Relaxed structures: MnB

In MnB, one Mn atom in 12 was replaced by Sc, Rh or Re. All runs used one cell of 24 atoms, in which the atoms and the lattice relaxed.

MnB (Cmcm), spin-polarized, relaxed in HSE12s (doubtful):
{"group": "Cmcm", "cell": {"a": 3.458, "b": 8.291, "c": 3.052}, "sites": [["B", "4c", 0, 0.4519, 0.75], ["Mn", "4c", 0, 0.1447, 0.75]]}

Sc substituting for Mn in MnB (Cmcm), 1 in 12, spin-polarized, relaxed in r2SCAN:
{"group": "Imm2", "cell": {"a": 5.914, "b": 9.045, "c": 7.77}, "sites": [["B", "2a", 0, 0, 0.3297], ["B", "2b", 0, 0.5, 0.8084], ["B", "4c", 0.2468, 0.5, 0.9481], ["B", "4d", 0, 0.1713, 0.8016], ["B", "4d", 0, 0.3301, 0.3019], ["B", "8e", 0.2427, 0.3248, 0.4355], ["Mn", "2b", 0, 0.5, 0.515], ["Mn", "4c", 0.2473, 0.5, 0.2312], ["Mn", "4d", 0, 0.1661, 0.5226], ["Mn", "4d", 0, 0.3319, 0.0204], ["Mn", "8e", 0.246, 0.3365, 0.7311], ["Sc", "2a", 0, 0, 0.0287]]}

Sc substituting for Mn in MnB (Cmcm), 1 in 12, spin-polarized, relaxed in PBEsol:
{"group": "Imm2", "cell": {"a": 5.89, "b": 8.846, "c": 7.652}, "sites": [["B", "2a", 0, 0, 0.3302], ["B", "2b", 0, 0.5, 0.8063], ["B", "4c", 0.246, 0.5, 0.9485], ["B", "4d", 0, 0.1717, 0.7999], ["B", "4d", 0, 0.3312, 0.3003], ["B", "8e", 0.2425, 0.3263, 0.437], ["Mn", "2b", 0, 0.5, 0.5136], ["Mn", "4c", 0.249, 0.5, 0.2327], ["Mn", "4d", 0, 0.1679, 0.5198], ["Mn", "4d", 0, 0.3305, 0.0165], ["Mn", "8e", 0.2496, 0.3358, 0.734], ["Sc", "2a", 0, 0, 0.0308]]}

Sc substituting for Mn in MnB (Cmcm), 1 in 12, spin-polarized, relaxed in HSE06 (doubtful):
{"group": "Imm2", "cell": {"a": 5.972, "b": 9.614, "c": 8.076}, "sites": [["B", "2a", 0, 0, 0.3254], ["B", "2b", 0, 0.5, 0.811], ["B", "4c", 0.2497, 0.5, 0.9412], ["B", "4d", 0, 0.1703, 0.8155], ["B", "4d", 0, 0.3298, 0.3093], ["B", "8e", 0.2457, 0.3297, 0.4286], ["Mn", "2b", 0, 0.5, 0.5163], ["Mn", "4c", 0.2451, 0.5, 0.2299], ["Mn", "4d", 0, 0.1676, 0.5215], ["Mn", "4d", 0, 0.3345, 0.02], ["Mn", "8e", 0.2434, 0.3356, 0.7336], ["Sc", "2a", 0, 0, 0.0239]]}

Sc substituting for Mn in MnB (Cmcm), 1 in 12, spin-polarized, relaxed in HSE12s (doubtful):
{"group": "Imm2", "cell": {"a": 6.134, "b": 10.413, "c": 8.369}, "sites": [["B", "2a", 0, 0, 0.9205], ["B", "2b", 0, 0.5, 0.4196], ["B", "4c", 0.249, 0, 0.8256], ["B", "4d", 0, 0.1677, 0.4247], ["B", "4d", 0, 0.3322, 0.9273], ["B", "8e", 0.2489, 0.1657, 0.3281], ["Mn", "2a", 0, 0, 0.2338], ["Mn", "4c", 0.2466, 0, 0.5229], ["Mn", "4d", 0, 0.1694, 0.7306], ["Mn", "4d", 0, 0.3337, 0.2298], ["Mn", "8e", 0.2472, 0.1679, 0.0159], ["Sc", "2b", 0, 0.5, 0.7286]]}

Rh substituting for Mn in MnB (Cmcm), 1 in 12, spin-polarized, relaxed in r2SCAN:
{"group": "Imm2", "cell": {"a": 5.915, "b": 9.018, "c": 7.683}, "sites": [["B", "2a", 0, 0, 0.3112], ["B", "2b", 0, 0.5, 0.8071], ["B", "4c", 0.2491, 0.5, 0.9433], ["B", "4d", 0, 0.1681, 0.8041], ["B", "4d", 0, 0.3338, 0.3068], ["B", "8e", 0.246, 0.3304, 0.4411], ["Mn", "2b", 0, 0.5, 0.5207], ["Mn", "4c", 0.2488, 0.5, 0.2284], ["Mn", "4d", 0, 0.1668, 0.5199], ["Mn", "4d", 0, 0.3334, 0.0203], ["Mn", "8e", 0.2463, 0.3311, 0.7322], ["Rh", "2a", 0, 0, 0.0224]]}

Rh substituting for Mn in MnB (Cmcm), 1 in 12, spin-polarized, relaxed in PBEsol:
{"group": "Imm2", "cell": {"a": 5.923, "b": 8.797, "c": 7.559}, "sites": [["B", "2a", 0, 0, 0.9445], ["B", "2b", 0, 0.5, 0.4402], ["B", "4c", 0.249, 0, 0.8066], ["B", "4d", 0, 0.1675, 0.4445], ["B", "4d", 0, 0.3321, 0.949], ["B", "8e", 0.2451, 0.1702, 0.3065], ["Mn", "2a", 0, 0, 0.2318], ["Mn", "4c", 0.2469, 0, 0.5192], ["Mn", "4d", 0, 0.1661, 0.7318], ["Mn", "4d", 0, 0.3351, 0.2342], ["Mn", "8e", 0.2443, 0.1701, 0.0143], ["Rh", "2b", 0, 0.5, 0.7298]]}

Rh substituting for Mn in MnB (Cmcm), 1 in 12, spin-polarized, relaxed in HSE06 (doubtful):
{"group": "Imm2", "cell": {"a": 5.934, "b": 9.33, "c": 7.918}, "sites": [["B", "2a", 0, 0, 0.3097], ["B", "2b", 0, 0.5, 0.8155], ["B", "4c", 0.25, 0.5, 0.9374], ["B", "4d", 0, 0.1678, 0.8106], ["B", "4d", 0, 0.3342, 0.3111], ["B", "8e", 0.2476, "1/3", 0.4382], ["Mn", "2b", 0, 0.5, 0.5195], ["Mn", "4c", 0.2491, 0, 0.7267], ["Mn", "4d", 0, 0.1674, 0.5204], ["Mn", "4d", 0, 0.3341, 0.0198], ["Mn", "8e", 0.2489, 0.3315, 0.7312], ["Rh", "2a", 0, 0, 0.0256]]}

Rh substituting for Mn in MnB (Cmcm), 1 in 12, spin-polarized, relaxed in HSE12s (doubtful):
{"group": "Imm2", "cell": {"a": 6.088, "b": 10.239, "c": 8.213}, "sites": [["B", "2a", 0, 0, 0.3236], ["B", "2b", 0, 0.5, 0.8278], ["B", "4c", 0.2498, 0.5, 0.9239], ["B", "4d", 0, 0.1649, 0.8273], ["B", "4d", 0, 0.3361, 0.3285], ["B", "8e", 0.2479, 0.1673, 0.9249], ["Mn", "2b", 0, 0.5, 0.5283], ["Mn", "4c", 0.2472, 0, 0.7306], ["Mn", "4d", 0, 0.1685, 0.5197], ["Mn", "4d", 0, 0.3327, 0.0181], ["Mn", "8e", 0.2428, 0.1643, 0.2266], ["Rh", "2a", 0, 0, 0.0181]]}

Re substituting for Mn in MnB (Cmcm), 1 in 12, spin-polarized, relaxed in r2SCAN:
{"group": "Imm2", "cell": {"a": 5.913, "b": 9.004, "c": 7.742}, "sites": [["B", "2a", 0, 0, 0.9406], ["B", "2b", 0, 0.5, 0.4406], ["B", "4c", 0.2496, 0, 0.8064], ["B", "4d", 0, 0.1669, 0.4428], ["B", "4d", 0, 0.3327, 0.9452], ["B", "8e", 0.2468, 0.1689, 0.3091], ["Mn", "2a", 0, 0, 0.229], ["Mn", "4c", 0.2469, 0, 0.5224], ["Mn", "4d", 0, 0.1672, 0.7292], ["Mn", "4d", 0, 0.3339, 0.2299], ["Mn", "8e", 0.2457, 0.1673, 0.0178], ["Re", "2b", 0, 0.5, 0.7304]]}

Re substituting for Mn in MnB (Cmcm), 1 in 12, spin-polarized, relaxed in PBEsol:
{"group": "Imm2", "cell": {"a": 5.892, "b": 8.81, "c": 7.608}, "sites": [["B", "2a", 0, 0, 0.9415], ["B", "2b", 0, 0.5, 0.4367], ["B", "4c", 0.2478, 0, 0.8037], ["B", "4d", 0, 0.1682, 0.4461], ["B", "4d", 0, 0.3313, 0.949], ["B", "8e", 0.2449, 0.1708, 0.3085], ["Mn", "2a", 0, 0, 0.2341], ["Mn", "4c", 0.2455, 0, 0.5195], ["Mn", "4d", 0, 0.1691, 0.7317], ["Mn", "4d", 0, 0.3347, 0.2324], ["Mn", "8e", 0.2462, 0.1664, 0.015], ["Re", "2b", 0, 0.5, 0.7291]]}

Re substituting for Mn in MnB (Cmcm), 1 in 12, spin-polarized, relaxed in HSE06 (doubtful):
{"group": "Imm2", "cell": {"a": 5.931, "b": 9.396, "c": 7.96}, "sites": [["B", "2a", 0, 0, 0.3044], ["B", "2b", 0, 0.5, 0.8184], ["B", "4c", 0.2493, 0, 0.4368], ["B", "4d", 0, 0.1669, 0.812], ["B", "4d", 0, 0.3335, 0.3126], ["B", "8e", 0.2493, 0.3346, 0.4387], ["Mn", "2b", 0, 0.5, 0.5197], ["Mn", "4c", 0.2496, 0.5, 0.2259], ["Mn", "4d", 0, 0.1664, 0.5196], ["Mn", "4d", 0, 0.3328, 0.0209], ["Mn", "8e", 0.2476, 0.3314, 0.7318], ["Re", "2a", 0, 0, 0.02]]}
